Relaxed structures from a DFT study of Cd on Ta's site in Ta2O5 (C2/c)

They can include metastable forms and reference structures, such as a clean host or a free molecule. Learned potentials proposed many of the starting structures, and made any amorphous part.

A periodic cell (CdO50Ta19, charge -3), relaxed in r2SCAN:
70
Lattice="6.4114 -7.3006 0.0282 -7.7548 -2.4335 5.341 -5.068 -7.3006 -5.3974" pbc="T T T"
Ta -0.732 -13.444 -4.128
O -5.63 -7.069 -4.068
Cd -3.677 -6.16 -3.96
Ta -3.627 -10.997 -3.945
O -1.83 -14.948 -3.35
O -1.765 -10.093 -3.407
O -4.279 -9.442 -2.856
O 2.028 -11.732 -2.814
O -7.162 -9.98 -2.577
O -0.782 -7.571 -2.551
O -0.73 -12.447 -2.53
O -3.254 -11.782 -2.053
O 3.147 -9.346 -1.977
O -3.262 -6.972 -1.822
Ta -1.445 -10.982 -1.459
Ta -7.851 -8.483 -1.458
O -6.095 -12.572 -1.415
Ta -1.488 -6.057 -1.441
Ta -4.373 -13.453 -1.253
Ta 2.085 -10.905 -1.262
O 0.302 -10.182 -1.312
Ta -4.288 -8.5 -1.274
O -6.074 -7.792 -1.33
O 0.327 -5.379 -1.308
Ta 2.095 -6.056 -1.249
O -8.82 -11.861 -0.773
O -2.437 -14.242 -0.683
O -2.452 -9.393 -0.685
O 3.934 -6.943 -0.688
O -2.466 -4.505 -0.678
O -5.046 -14.891 -0.465
O 1.46 -7.61 -0.174
O -4.948 -10.01 -0.145
O -4.963 -5.123 -0.148
O 1.442 -2.734 -0.145
O -7.829 -14.346 0.114
O -1.429 -11.877 0.143
O -7.813 -9.458 0.103
O -1.446 -2.184 0.111
O -1.411 -7.023 0.164
O -10.242 -10.24 0.544
O -3.959 -12.528 0.664
O -3.958 -7.658 0.711
O 2.409 -5.215 0.66
O -3.939 -2.752 0.729
Ta -8.548 -10.96 1.216
Ta -2.101 -8.539 1.223
Ta -8.538 -6.103 1.235
O -6.732 -11.677 1.279
O -6.74 -6.791 1.318
O -0.35 -4.348 1.338
Ta -2.139 -3.657 1.258
Ta -4.979 -10.982 1.421
O -0.333 -9.25 1.373
Ta -4.971 -6.091 1.417
Ta 1.433 -8.489 1.454
O -3.126 -10.069 1.994
O -3.107 -5.224 1.98
O -9.401 -7.579 2.065
O 0.787 -6.938 2.436
O -5.657 -9.463 2.511
O -5.6 -4.613 2.54
O -2.111 -7.579 2.805
O -8.503 -5.073 2.776
O -4.621 -6.968 3.353
O -4.621 -2.078 3.355
Ta -2.773 -10.91 3.943
Ta -2.745 -6.083 3.94
O -0.991 -10.22 4.026
Ta -5.635 -3.625 4.139

A periodic cell (CdO50Ta19, charge -1), relaxed in r2SCAN:
70
Lattice="6.4114 -7.3006 0.0282 -7.7548 -2.4335 5.341 -5.068 -7.3006 -5.3974" pbc="T T T"
Ta -0.803 -13.428 -4.157
O -5.769 -7.184 -4.156
Ta -3.608 -10.963 -3.957
Cd -3.845 -6.398 -4.005
O -1.738 -10.08 -3.396
O -1.886 -14.936 -3.34
O -4.269 -9.444 -2.854
O 2.882 -11.737 -2.838
O -0.824 -7.449 -2.654
O -7.175 -9.957 -2.572
O -0.683 -12.486 -2.533
O -3.186 -11.803 -2.052
O 3.14 -9.304 -1.941
O -3.283 -6.984 -1.832
Ta -1.437 -10.969 -1.54
O 0.446 -10.344 -1.494
Ta -7.849 -8.447 -1.475
O -6.116 -12.578 -1.411
Ta -1.523 -6.13 -1.358
O 0.261 -5.356 -1.376
O -6.067 -7.78 -1.345
Ta 2.033 -6.035 -1.26
Ta -4.401 -13.443 -1.195
Ta -4.302 -8.526 -1.25
Ta 2.213 -10.872 -1.107
O -8.821 -11.864 -0.781
O -2.407 -9.405 -0.7
O 3.877 -6.936 -0.709
O -2.452 -14.242 -0.624
O -2.431 -4.549 -0.563
O -5.053 -14.844 -0.339
O 1.409 -7.586 -0.169
O -4.94 -5.175 -0.21
O 1.443 -2.746 -0.166
O -4.947 -10.014 -0.136
O -7.837 -14.349 0.124
O -7.786 -9.459 0.071
O -1.452 -2.23 0.125
O -1.377 -11.809 0.155
O -1.394 -7.055 0.205
O -10.232 -10.255 0.498
O -3.934 -12.454 0.631
O -3.952 -2.777 0.641
O -3.951 -7.677 0.71
O 2.39 -5.215 0.65
Ta -8.523 -10.933 1.149
Ta -8.504 -5.912 1.178
O -6.728 -11.708 1.3
Ta -2.118 -8.6 1.26
O -6.799 -6.794 1.317
Ta -2.07 -3.703 1.312
O -0.337 -9.288 1.354
Ta -4.99 -6.12 1.397
O -0.31 -4.384 1.392
Ta -5.004 -10.952 1.46
Ta 1.383 -8.435 1.481
O -3.138 -10.079 2.025
O -3.129 -5.235 1.984
O -9.87 -7.301 2.235
O -5.699 -9.437 2.492
O 0.723 -6.959 2.482
O -5.612 -4.619 2.48
O -2.111 -7.603 2.816
O -8.508 -5.029 2.787
O -4.649 -6.969 3.336
O -4.628 -2.087 3.325
Ta -2.761 -6.104 3.929
Ta -2.772 -10.878 4.015
O -0.977 -10.214 4.035
Ta -5.625 -3.641 4.084

A periodic cell (CdO50Ta19, charge +1), relaxed in r2SCAN:
70
Lattice="6.4114 -7.3006 0.0282 -7.7548 -2.4335 5.341 -5.068 -7.3006 -5.3974" pbc="T T T"
O 0.915 -14.254 -4.428
Ta -0.902 -13.32 -4.129
Ta -3.654 -10.841 -4.02
Cd -3.433 -6.055 -3.906
O -1.756 -10.07 -3.396
O -1.784 -14.899 -3.343
O 2.021 -11.761 -2.857
O -4.253 -9.367 -2.904
O -0.73 -12.422 -2.54
O -7.163 -9.979 -2.537
O -0.757 -7.542 -2.507
O -3.258 -11.734 -2.102
O 3.143 -9.383 -1.988
O -3.229 -6.941 -1.802
Ta -1.34 -10.841 -1.46
Ta -7.815 -8.487 -1.447
O -6.057 -7.729 -1.42
Ta -1.427 -6.05 -1.363
Ta -4.106 -13.181 -1.321
Ta 2.123 -11.011 -1.258
O 0.38 -10.146 -1.273
Ta -4.275 -8.442 -1.277
Ta 2.098 -6.058 -1.284
O 0.358 -5.329 -1.258
O -5.975 -12.809 -1.25
O -8.794 -11.836 -0.785
O -2.427 -9.371 -0.701
O 3.911 -6.935 -0.698
O -2.592 -14.313 -0.605
O -2.451 -4.489 -0.645
O -6.248 -16.239 -0.397
O -4.946 -10.022 -0.22
O -4.952 -5.167 -0.167
O 1.397 -2.704 -0.249
O 1.456 -7.535 -0.091
O -1.484 -11.898 0.048
O -7.852 -14.305 0.141
O -7.781 -9.42 0.129
O -1.457 -2.153 0.135
O -1.396 -7.014 0.23
O -10.235 -10.195 0.544
O -3.984 -12.578 0.68
O -3.956 -7.677 0.701
O 2.455 -5.173 0.705
O -3.935 -2.75 0.734
Ta -2.099 -8.558 1.233
O -6.746 -11.667 1.271
Ta -8.524 -10.902 1.254
O -6.714 -6.776 1.306
Ta -8.471 -6.034 1.296
Ta -2.126 -3.652 1.28
Ta -5.002 -10.954 1.359
O -0.331 -9.275 1.385
Ta -4.938 -6.112 1.425
O -0.324 -4.32 1.391
Ta 1.432 -8.536 1.452
O -3.155 -10.078 1.97
O -3.073 -5.226 2.01
O -9.334 -7.491 2.148
O -5.679 -9.479 2.5
O -5.584 -4.564 2.488
O 0.785 -7.068 2.675
O -2.1 -7.621 2.843
O -8.357 -4.947 2.802
O -4.608 -6.956 3.361
O -4.591 -2.066 3.366
Ta -2.958 -10.979 3.927
Ta -2.698 -6.129 3.922
Ta -5.428 -3.686 4.107
O -1.001 -10.089 4.159

A periodic cell (CdO50Ta19, charge +3), relaxed in r2SCAN:
70
Lattice="6.4114 -7.3006 0.0282 -7.7548 -2.4335 5.341 -5.068 -7.3006 -5.3974" pbc="T T T"
Ta -0.804 -13.577 -4.081
Ta -3.507 -10.904 -4.068
O -5.584 -7.003 -4.106
Cd -3.631 -6.28 -3.927
O 1.174 -10.764 -3.532
O -1.699 -10.141 -3.393
O -1.84 -14.99 -3.264
O -4.2 -9.435 -2.935
O -0.712 -12.462 -2.557
O -0.814 -7.574 -2.586
O -7.119 -10.026 -2.549
O -3.237 -11.804 -2.098
O 3.161 -9.464 -1.991
O -3.273 -6.967 -1.806
Ta -1.307 -10.971 -1.45
Ta -1.464 -6.073 -1.46
O -6.054 -12.749 -1.384
Ta -7.816 -8.56 -1.414
O 0.341 -5.393 -1.366
Ta -4.167 -13.153 -1.27
Ta -4.258 -8.538 -1.316
O -6.06 -7.847 -1.345
O 0.436 -10.223 -1.247
Ta 2.109 -6.065 -1.248
Ta 2.228 -10.756 -0.879
O -8.814 -11.946 -0.793
O -2.404 -9.439 -0.715
O 3.969 -6.968 -0.693
O -2.641 -14.387 -0.624
O -2.433 -4.485 -0.645
O -4.914 -5.195 -0.293
O 1.427 -2.786 -0.295
O -4.896 -10.097 -0.193
O 1.481 -7.517 -0.029
O -7.625 -14.37 0.132
O -1.523 -11.983 0.075
O -7.677 -9.585 0.132
O -1.379 -7.009 0.172
O -1.392 -2.184 0.15
O -10.244 -10.273 0.477
O 2.57 -5.157 0.606
O -6.356 -14.112 0.737
O -4.03 -12.617 0.674
O -3.943 -7.727 0.684
O -3.936 -2.743 0.769
Ta -8.632 -10.93 1.167
Ta -2.049 -8.513 1.156
O -6.772 -6.873 1.242
O -6.661 -11.856 1.267
O -0.317 -9.314 1.334
Ta -5.016 -6.183 1.288
Ta -8.546 -6.139 1.279
Ta -1.899 -3.671 1.277
O -0.194 -4.424 1.386
Ta -4.785 -10.863 1.459
Ta 1.355 -8.439 1.573
O -3.024 -5.238 1.909
O -3.079 -10.125 1.998
O -9.605 -7.554 2.078
O -5.551 -4.654 2.384
O -5.696 -9.551 2.528
O 0.672 -7.092 2.73
O -2.091 -7.675 2.818
O -8.475 -5.096 2.792
O -4.589 -7.001 3.281
O -4.576 -2.148 3.354
Ta -2.76 -6.042 3.655
Ta -2.664 -10.895 3.968
O -0.916 -10.209 4.019
Ta -5.58 -3.721 3.99

A periodic cell (CdO50Ta19, charge -2, atomic moments summing to 0.8 μB), relaxed in r2SCAN:
70
Lattice="6.4114 -7.3006 0.0282 -7.7548 -2.4335 5.341 -5.068 -7.3006 -5.3974" pbc="T T T"
Ta -0.746 -13.439 -4.123
O -5.625 -7.042 -4.073
Ta -3.621 -10.957 -3.978
Cd -3.656 -6.17 -3.943
O -1.77 -10.093 -3.402
O -1.861 -14.933 -3.348
O 2.036 -11.738 -2.854
O -4.278 -9.448 -2.851
O -7.169 -9.97 -2.59
O -0.78 -7.574 -2.554
O -0.74 -12.436 -2.525
O -3.257 -11.78 -2.055
O 3.15 -9.357 -1.978
O -3.26 -6.979 -1.832
Ta -1.399 -10.952 -1.455
Ta -7.853 -8.477 -1.455
O -6.08 -12.583 -1.394
Ta -1.476 -6.071 -1.439
Ta -4.304 -13.278 -1.282
Ta 2.114 -10.932 -1.283
O 0.335 -10.18 -1.301
Ta -4.286 -8.5 -1.266
O -6.072 -7.797 -1.334
O 0.327 -5.371 -1.311
Ta 2.096 -6.039 -1.237
O -8.827 -11.864 -0.776
O -2.455 -14.235 -0.682
O -2.446 -9.392 -0.689
O 3.924 -6.947 -0.68
O -2.46 -4.509 -0.683
O -5.044 -14.918 -0.517
O -4.959 -5.137 -0.171
O 1.426 -2.733 -0.178
O -4.939 -10.02 -0.138
O 1.44 -7.575 -0.12
O -7.832 -14.345 0.113
O -1.465 -11.876 0.134
O -7.819 -9.456 0.101
O -1.451 -2.185 0.11
O -1.414 -7.027 0.165
O -10.25 -10.248 0.534
O -4.004 -12.582 0.658
O -3.956 -7.663 0.711
O 2.396 -5.204 0.67
O -3.947 -2.769 0.716
Ta -8.551 -10.959 1.208
Ta -2.104 -8.54 1.228
Ta -8.515 -6.115 1.24
O -6.737 -11.676 1.279
O -6.73 -6.795 1.32
Ta -2.115 -3.665 1.256
Ta -4.997 -10.966 1.44
O -0.333 -9.248 1.378
Ta 1.453 -8.548 1.442
Ta -4.958 -6.083 1.407
O -0.335 -4.357 1.352
O -3.132 -10.075 1.992
O -3.102 -5.223 1.978
O -9.409 -7.588 2.055
O -5.67 -9.475 2.535
O -5.599 -4.609 2.521
O 0.733 -7.022 2.579
O -2.112 -7.578 2.811
O -8.505 -5.072 2.772
O -4.619 -6.965 3.355
O -4.619 -2.079 3.365
Ta -2.773 -10.906 3.94
Ta -2.757 -6.088 3.941
O -0.992 -10.21 4.028
Ta -5.636 -3.622 4.116

A periodic cell (CdO50Ta19, atomic moments summing to 0.9 μB), relaxed in r2SCAN:
70
Lattice="6.4114 -7.3006 0.0282 -7.7548 -2.4335 5.341 -5.068 -7.3006 -5.3974" pbc="T T T"
Ta -0.795 -13.414 -4.09
Ta -3.624 -10.855 -4.042
O -5.611 -6.994 -3.998
Cd -3.62 -6.141 -3.947
O -1.754 -10.047 -3.389
O -1.863 -14.894 -3.291
O 2.081 -11.698 -2.862
O -4.256 -9.378 -2.883
O -0.762 -12.392 -2.525
O -7.145 -9.945 -2.546
O -0.741 -7.54 -2.477
O -3.275 -11.72 -2.096
O 3.184 -9.303 -1.947
O -3.244 -6.941 -1.806
Ta -1.329 -10.875 -1.453
Ta -7.82 -8.47 -1.437
Ta -1.463 -6.013 -1.407
Ta -4.115 -13.162 -1.308
Ta 2.162 -10.923 -1.275
O 0.381 -10.14 -1.269
Ta -4.289 -8.453 -1.282
O -6.074 -7.73 -1.324
O 0.324 -5.301 -1.285
O -5.978 -12.787 -1.238
Ta 2.085 -6.01 -1.234
O -8.691 -11.871 -0.746
O -2.433 -9.366 -0.707
O -2.435 -4.442 -0.655
O -2.605 -14.309 -0.613
O 3.801 -6.942 -0.604
O 1.421 -2.679 -0.257
O -4.923 -10.004 -0.164
O -4.913 -5.12 -0.175
O 1.372 -7.494 -0.065
O -7.794 -14.407 0.096
O -1.503 -11.898 0.072
O -7.793 -9.428 0.134
O -1.406 -2.109 0.126
O -1.412 -6.978 0.201
O -10.23 -10.201 0.529
O -3.994 -12.562 0.684
O -3.949 -7.659 0.704
O 2.423 -5.121 0.691
O -3.912 -2.702 0.733
Ta -2.083 -8.54 1.159
O -6.724 -11.638 1.331
Ta -8.506 -10.889 1.291
O -0.334 -9.266 1.346
O -6.723 -6.752 1.307
Ta -8.52 -6.069 1.303
Ta -2.116 -3.626 1.275
Ta -4.975 -10.925 1.432
Ta -4.946 -6.097 1.388
O -0.321 -4.29 1.377
Ta 1.428 -8.5 1.462
O -3.123 -10.037 2.009
O -3.044 -5.204 2.011
O -9.404 -7.572 2.075
O -5.667 -9.438 2.538
O -5.553 -4.57 2.471
O 0.732 -7.076 2.711
O -2.051 -7.619 2.8
O -8.5 -5.039 2.808
O -4.589 -6.943 3.356
O -4.581 -2.084 3.369
O -0.83 -10.31 3.79
Ta -2.668 -6.19 3.904
Ta -2.837 -10.857 3.966
Ta -5.27 -3.749 4.11
O -1.389 -9.295 4.559

A periodic cell (CdO50Ta19, charge +2, atomic moments summing to 0.9 μB), relaxed in r2SCAN:
70
Lattice="6.4114 -7.3006 0.0282 -7.7548 -2.4335 5.341 -5.068 -7.3006 -5.3974" pbc="T T T"
O 0.921 -13.849 -4.5
Ta -1.135 -13.432 -4.045
Ta -3.673 -10.781 -3.972
Cd -3.365 -6.219 -3.8
O -1.756 -10.117 -3.365
O -1.804 -14.992 -3.301
O 2.086 -11.805 -2.874
O -4.26 -9.307 -2.908
O -0.763 -12.452 -2.558
O -7.168 -10.031 -2.532
O -0.786 -7.593 -2.506
O -3.282 -11.765 -2.093
O 3.193 -9.366 -1.991
O -3.226 -6.964 -1.725
Ta -1.337 -10.843 -1.42
Ta -7.839 -8.584 -1.401
O -6.085 -7.784 -1.406
Ta -1.388 -6.076 -1.356
Ta -4.136 -13.219 -1.334
O -6.018 -12.841 -1.276
Ta 2.183 -10.977 -1.313
O 0.398 -10.183 -1.293
Ta 2.137 -6.078 -1.313
O 0.393 -5.362 -1.263
Ta -4.303 -8.466 -1.21
O -8.768 -11.938 -0.718
O -2.427 -9.391 -0.682
O 3.962 -6.895 -0.658
O -2.398 -4.467 -0.665
O -2.625 -14.372 -0.625
O -4.922 -10.056 -0.179
O -4.931 -5.153 -0.202
O 1.418 -2.751 -0.246
O 1.512 -7.524 -0.06
O -6.588 -15.195 0.02
O -1.48 -11.947 0.046
O -7.69 -14.368 0.138
O -7.766 -9.477 0.179
O -1.38 -2.022 0.166
O -1.372 -7.011 0.257
O -10.216 -10.272 0.504
O -3.995 -12.626 0.658
O -3.958 -7.683 0.723
O 2.474 -5.134 0.706
O -3.917 -2.752 0.714
Ta -2.06 -3.507 1.166
O -6.723 -11.723 1.307
Ta -8.506 -10.982 1.255
O -0.36 -9.32 1.322
Ta -2.113 -8.519 1.254
O -6.745 -6.829 1.257
Ta -8.519 -6.095 1.264
Ta -4.983 -11.013 1.406
Ta 1.372 -8.599 1.441
Ta -5.023 -6.099 1.361
O -0.315 -4.305 1.381
O -3.024 -5.2 1.917
O -3.139 -10.084 1.99
O -9.315 -7.579 2.137
O -5.674 -9.492 2.49
O -5.536 -4.62 2.49
O 0.782 -7.106 2.652
O -8.444 -5.059 2.791
O -2.096 -7.643 2.881
O -4.558 -6.959 3.344
O -4.594 -2.114 3.353
Ta -2.755 -5.927 3.632
Ta -2.76 -10.874 3.864
O -0.962 -10.188 3.988
Ta -5.634 -3.635 4.087

A periodic cell (CdO50Ta19, charge +2, atomic moments summing to 0.9 μB), relaxed in r2SCAN:
70
Lattice="6.4114 -7.3006 0.0282 -7.7548 -2.4335 5.341 -5.068 -7.3006 -5.3974" pbc="T T T"
Ta -0.816 -13.569 -4.079
Ta -3.521 -10.866 -4.077
O -5.595 -6.999 -4.137
Cd -3.578 -6.418 -3.904
O -1.722 -10.121 -3.4
O -1.854 -14.997 -3.321
O 1.649 -11.89 -3.187
O -4.208 -9.39 -2.948
O -7.146 -10.014 -2.587
O -0.805 -7.573 -2.564
O -0.815 -12.488 -2.532
O -3.278 -11.755 -2.101
O 3.155 -9.446 -2.023
O -3.267 -6.969 -1.768
Ta -7.828 -8.542 -1.457
Ta -1.345 -10.955 -1.45
O 0.422 -10.242 -1.353
O -6.069 -7.823 -1.367
Ta -1.447 -6.098 -1.435
Ta -4.144 -13.165 -1.307
O -6.032 -12.793 -1.326
Ta -4.279 -8.538 -1.297
O 0.341 -5.367 -1.331
Ta 2.112 -6.031 -1.245
Ta 2.199 -10.812 -1.011
O -8.773 -11.942 -0.774
O -2.641 -14.359 -0.661
O -2.418 -9.425 -0.71
O 3.98 -6.911 -0.687
O -2.441 -4.491 -0.675
O -4.927 -5.197 -0.281
O 1.414 -2.783 -0.319
O -4.916 -10.072 -0.208
O 1.481 -7.516 -0.073
O -1.518 -11.961 0.077
O -7.791 -9.473 0.112
O -1.427 -2.149 0.103
O -1.398 -7.014 0.201
O -7.566 -14.282 0.31
O -10.21 -10.302 0.435
O 2.569 -5.127 0.619
O -4.019 -12.607 0.655
O -3.952 -7.711 0.704
O -3.976 -2.76 0.659
O -6.305 -13.881 0.892
Ta -8.507 -10.963 1.193
Ta -2.104 -8.535 1.2
O -6.776 -6.843 1.245
Ta -1.934 -3.634 1.214
O -6.71 -11.62 1.322
O -0.341 -9.308 1.299
Ta -5.029 -6.161 1.312
Ta -8.574 -6.135 1.278
Ta -4.956 -10.918 1.432
O -0.223 -4.371 1.375
Ta 1.343 -8.465 1.511
O -2.991 -5.233 1.936
O -3.114 -10.109 1.998
O -9.544 -7.582 2.076
O -5.518 -4.639 2.405
O -5.631 -9.457 2.526
O 0.693 -7.068 2.665
O -8.476 -5.09 2.785
O -2.082 -7.689 2.867
O -4.571 -6.962 3.307
O -4.595 -2.131 3.297
Ta -2.748 -6.025 3.666
Ta -2.698 -10.857 3.9
O -0.929 -10.204 3.988
Ta -5.584 -3.679 4.019

A periodic cell (CdO50Ta19, charge +1), relaxed in r2SCAN:
70
Lattice="6.4114 -7.3006 0.0282 -7.7548 -2.4335 5.341 -5.068 -7.3006 -5.3974" pbc="T T T"
O 0.462 -14.488 -4.728
Ta -0.933 -13.337 -4.244
Ta -3.621 -10.861 -4.049
Cd -4.151 -7.188 -3.787
O -1.888 -14.88 -3.356
O -1.759 -10.083 -3.431
O 2.224 -11.735 -2.935
O -4.255 -9.389 -2.871
O -0.701 -12.453 -2.6
O -7.163 -9.96 -2.607
O -0.841 -7.55 -2.617
O -3.24 -11.771 -2.107
O 3.186 -9.337 -1.947
O -3.314 -7.008 -1.775
Ta -1.311 -10.874 -1.563
Ta -7.841 -8.459 -1.51
O 0.442 -10.212 -1.414
O -6.043 -7.787 -1.427
Ta -1.548 -6.189 -1.376
Ta 1.976 -5.993 -1.358
O 0.193 -5.323 -1.438
Ta -4.133 -13.191 -1.309
O -5.999 -12.793 -1.25
Ta 2.22 -10.888 -1.134
Ta -4.316 -8.601 -1.124
O -8.786 -11.84 -0.822
O 3.712 -6.901 -0.795
O -2.402 -9.432 -0.706
O -2.476 -4.549 -0.671
O -2.574 -14.286 -0.643
O -4.959 -5.147 -0.219
O 1.414 -2.686 -0.243
O -4.941 -10.108 -0.137
O 1.331 -7.479 -0.129
O -1.406 -11.855 0.04
O -7.876 -14.304 0.101
O -7.755 -9.427 0.062
O -1.421 -2.288 0.063
O -1.417 -7.051 0.22
O -10.205 -10.195 0.432
O 2.37 -5.167 0.624
O -3.95 -2.734 0.63
O -3.927 -12.506 0.651
O -3.955 -7.717 0.71
Ta -8.506 -10.901 1.114
Ta -8.445 -5.879 1.242
O -6.736 -11.711 1.296
O -0.316 -9.288 1.324
Ta -2.096 -8.61 1.285
O -6.754 -6.787 1.286
Ta -2.054 -3.69 1.257
Ta 1.403 -8.451 1.425
Ta -4.963 -6.103 1.378
O -0.294 -4.371 1.409
Ta -5.005 -11.012 1.529
O -10.989 -7.496 1.5
O -9.625 -7.446 2.05
O -3.07 -5.248 1.954
O -3.146 -10.067 2.055
O -5.76 -9.456 2.446
O -5.57 -4.591 2.415
O 0.71 -7.072 2.673
O -2.093 -7.628 2.846
O -8.472 -4.957 2.793
O -4.654 -6.947 3.317
O -4.57 -2.072 3.293
O -0.902 -10.162 3.909
Ta -2.731 -6.087 3.897
Ta -5.571 -3.596 3.999
Ta -2.732 -10.733 4.105

A periodic cell (CdO50Ta19, atomic moments summing to 0.9 μB), relaxed in r2SCAN:
70
Lattice="6.4114 -7.3006 0.0282 -7.7548 -2.4335 5.341 -5.068 -7.3006 -5.3974" pbc="T T T"
O 0.877 -14.062 -4.34
Ta -0.988 -13.291 -4.097
Ta -3.664 -10.83 -4.006
Cd -3.336 -6.062 -3.902
O -1.764 -10.092 -3.383
O -1.784 -14.913 -3.342
O 2.052 -11.758 -2.87
O -4.267 -9.354 -2.899
O -0.771 -12.431 -2.495
O -7.16 -9.992 -2.541
O -0.779 -7.582 -2.535
O -3.284 -11.73 -2.078
O 3.177 -9.364 -1.994
O -3.234 -6.947 -1.795
Ta -7.824 -8.518 -1.452
Ta -1.335 -10.825 -1.437
O -6.066 -7.752 -1.4
Ta -1.409 -6.081 -1.376
Ta -4.132 -13.194 -1.328
Ta 2.175 -10.968 -1.295
O 0.396 -10.157 -1.286
Ta -4.279 -8.448 -1.255
Ta 2.118 -6.075 -1.303
O 0.368 -5.359 -1.268
O -5.995 -12.843 -1.23
O -8.788 -11.819 -0.797
O -2.426 -9.366 -0.701
O 3.921 -6.924 -0.688
O -2.421 -4.491 -0.665
O -2.6 -14.327 -0.627
O -4.922 -10.033 -0.19
O -4.916 -5.145 -0.185
O 1.44 -2.749 -0.248
O -6.247 -15.899 -0.11
O 1.467 -7.555 -0.11
O -1.477 -11.885 0.07
O -7.793 -9.426 0.136
O -1.423 -2.13 0.149
O -7.993 -14.231 0.18
O -1.383 -7.019 0.228
O -10.246 -10.249 0.524
O -3.984 -12.609 0.666
O -3.938 -7.679 0.704
O 2.382 -5.195 0.722
O -3.921 -2.75 0.731
Ta -8.529 -10.948 1.209
O -6.732 -11.678 1.27
O -0.327 -9.27 1.345
Ta -2.104 -8.537 1.269
O -6.69 -6.784 1.279
Ta -8.46 -6.067 1.265
Ta -2.121 -3.648 1.259
Ta -4.976 -10.989 1.39
Ta 1.427 -8.546 1.438
Ta -4.925 -6.082 1.401
O -0.328 -4.327 1.397
O -3.142 -10.081 1.973
O -3.053 -5.226 1.992
O -9.278 -7.551 2.128
O -5.681 -9.487 2.485
O -5.553 -4.59 2.478
O 0.788 -7.063 2.645
O -8.468 -5.057 2.788
O -2.107 -7.613 2.859
O -4.607 -6.967 3.35
O -4.6 -2.065 3.358
Ta -2.809 -10.91 3.941
O -0.971 -10.288 3.923
Ta -2.758 -6.09 3.955
Ta -5.587 -3.623 4.073

A periodic cell (CdO50Ta19, charge -2, atomic moments summing to 0.8 μB), relaxed in r2SCAN:
70
Lattice="6.4114 -7.3006 0.0282 -7.7548 -2.4335 5.341 -5.068 -7.3006 -5.3974" pbc="T T T"
Ta -0.73 -13.471 -4.142
O -5.614 -7.076 -4.077
Ta -3.607 -10.973 -4.019
Cd -3.643 -6.209 -3.944
O -1.827 -14.972 -3.364
O -1.761 -10.115 -3.429
O -4.264 -9.461 -2.879
O 2.036 -11.759 -2.846
O -0.744 -12.458 -2.551
O -7.166 -10.022 -2.584
O -0.777 -7.597 -2.576
O -3.251 -11.782 -2.072
O 3.167 -9.374 -1.999
O -3.251 -7 -1.827
Ta -1.38 -10.964 -1.479
Ta -7.831 -8.531 -1.495
Ta -1.465 -6.093 -1.456
Ta -4.251 -13.316 -1.379
O -6.051 -12.691 -1.397
O -6.075 -7.812 -1.354
Ta 2.124 -10.942 -1.29
O 0.343 -10.187 -1.32
Ta -4.279 -8.526 -1.287
Ta 2.101 -6.078 -1.267
O 0.339 -5.394 -1.331
O -8.809 -11.889 -0.797
O -2.561 -14.32 -0.706
O -2.441 -9.417 -0.709
O 3.942 -6.966 -0.697
O -2.446 -4.528 -0.693
O -5.075 -14.89 -0.482
O -4.944 -10.04 -0.172
O 1.468 -7.621 -0.185
O -4.947 -5.152 -0.182
O 1.434 -2.755 -0.213
O -7.796 -14.384 0.093
O -1.436 -11.93 0.084
O -7.816 -9.477 0.08
O -1.4 -7.047 0.149
O -1.438 -2.204 0.099
O -10.24 -10.266 0.502
O -3.951 -12.545 0.635
O 2.416 -5.216 0.639
O -3.951 -7.688 0.693
O -3.925 -2.778 0.711
Ta -8.533 -10.981 1.185
Ta -2.097 -8.563 1.209
Ta -8.546 -6.116 1.229
Ta -2.119 -3.698 1.231
O -6.725 -11.697 1.256
O -0.322 -9.269 1.348
O -6.745 -6.809 1.274
O -0.327 -4.365 1.34
Ta -4.972 -10.999 1.401
Ta 1.45 -8.542 1.414
Ta -4.973 -6.118 1.382
O -3.117 -10.096 1.973
O -9.403 -7.606 2.046
O -3.088 -5.254 1.959
O 0.805 -6.954 2.429
O -5.646 -9.487 2.497
O -5.589 -4.637 2.5
O -2.094 -7.613 2.795
O -8.487 -5.1 2.763
O -4.606 -6.988 3.332
O -4.63 -2.09 3.329
Ta -2.772 -10.928 3.928
Ta -2.769 -6.13 3.917
O -0.986 -10.237 4.003
Ta -5.631 -3.635 4.084
